Relaxed structures: Ge/AlAs0.5P0.5 on GaAs(110)

Each layer is strained to the substrate's lattice, and an alloy is one quasirandom cell.

A superlattice of the two layers (Al32As16Ge64P16), relaxed in r2SCAN:
128
Lattice="7.9917 0 0 0 11.302 0 0 0 31.583" pbc="T T T"
Ge 5.991 4.277 0.944
Ge 2.007 9.905 0.95
Ge 2.002 4.275 0.958
Ge -0.001 5.684 1.042
Ge 3.997 5.71 0.994
Ge 5.985 9.907 0.958
Ge 3.998 0.027 1.056
Ge 7.99 0.011 1.052
Ge 0.001 1.52 2.985
Ge 3.995 1.523 2.994
Ge 2.001 2.941 3.006
Ge 5.991 2.938 2.991
Ge 0.001 7.168 2.992
Ge 3.995 7.169 2.973
Ge 1.998 8.585 3.001
Ge 5.993 8.58 3.005
Ge 0 0.1 4.985
Ge 3.996 0.097 4.988
Ge 1.997 4.331 5.01
Ge 5.995 4.331 4.999
Ge 0 5.746 4.989
Ge 3.996 5.743 4.974
Ge 1.997 9.986 5.001
Ge 5.994 9.985 5.004
Ge -0.001 1.507 6.987
Ge 3.996 1.506 6.99
Ge 1.998 2.92 7.006
Ge 5.993 2.921 6.999
Ge -0.001 7.16 6.988
Ge 3.996 7.159 6.978
Ge 1.998 8.573 6.998
Ge 5.994 8.574 7.005
Ge 0 0.094 8.984
Ge 3.996 0.095 8.99
Ge 1.998 4.336 9.001
Ge 5.993 4.335 8.997
Ge 0 5.748 8.988
Ge 3.996 5.749 8.982
Ge 1.998 9.982 8.999
Ge 5.993 9.981 9.01
Ge 0 1.511 10.974
Ge 3.995 1.51 10.985
Ge 1.998 2.926 11.001
Ge 5.994 2.923 10.998
Ge 0.001 7.156 10.99
Ge 3.995 7.155 10.987
Ge 1.998 8.572 11.001
Ge 5.993 8.569 11.016
Ge 0 0.114 12.972
Ge 3.996 0.11 12.986
Ge 1.996 4.341 13.005
Ge 5.995 4.345 12.996
Ge 3.998 5.758 12.994
Ge 7.989 5.763 12.996
Ge 1.997 9.999 12.994
Ge 5.995 10 13.011
Ge 1.998 2.841 14.946
Ge 5.993 2.857 14.941
Ge 2 8.506 14.936
Ge 4.004 1.431 15.038
Ge 7.983 1.429 15.025
Ge 3.999 7.103 15.036
Ge 7.988 7.101 15.043
Ge 5.991 8.531 14.982
As 2.005 4.19 17.006
As 5.987 4.194 17.018
Al 0 5.631 17.022
Al 3.996 5.645 17.022
As 2.004 9.828 17.012
P 5.986 9.812 16.999
Al 4.049 11.236 17.002
Al 7.937 11.199 16.956
Al 2.046 2.66 18.921
Al 5.992 8.377 18.921
P 4.013 1.301 18.953
As 7.977 1.306 18.954
Al 5.948 2.711 18.977
P 4.011 7.012 18.973
P 7.976 7.012 18.956
Al 1.999 8.328 18.968
As 2.012 4.19 20.836
P 5.978 4.188 20.847
Al 7.943 5.56 20.829
P 2.013 9.789 20.847
P 5.98 9.789 20.847
Al 3.999 11.155 20.832
Al 4.043 5.605 20.885
Al 7.99 11.109 20.875
As 4.01 1.316 22.803
As 7.977 1.315 22.805
Al 1.999 2.733 22.8
Al 5.992 2.776 22.76
P 4.011 7.014 22.812
As 7.979 7.014 22.805
Al 2.047 8.382 22.763
Al 5.947 8.425 22.803
As 2.013 4.186 24.764
As 5.98 4.186 24.766
Al 3.998 5.647 24.767
Al 7.99 5.603 24.81
As 2.011 9.795 24.765
P 5.978 9.792 24.758
Al 4.044 11.204 24.807
Al 7.941 11.162 24.769
P 4.012 1.31 26.724
As 7.978 1.315 26.735
Al 2.049 2.681 26.696
Al 5.945 2.728 26.741
P 4.01 7.015 26.72
P 7.977 7.014 26.721
Al 2 8.337 26.738
Al 5.99 8.381 26.684
As 2.013 4.187 28.613
P 5.977 4.184 28.613
Al 7.945 5.545 28.594
Al 4.041 5.595 28.642
P 2.014 9.78 28.618
P 5.979 9.781 28.602
Al 3.998 11.143 28.601
Al 7.991 11.094 28.655
As 4.003 1.343 30.554
As 7.984 1.338 30.566
Al 1.998 2.766 30.6
Al 5.994 2.805 30.552
P 4.004 7.013 30.568
As 7.985 7.027 30.557
Al 2.052 8.411 30.563
Al 5.941 8.426 30.563
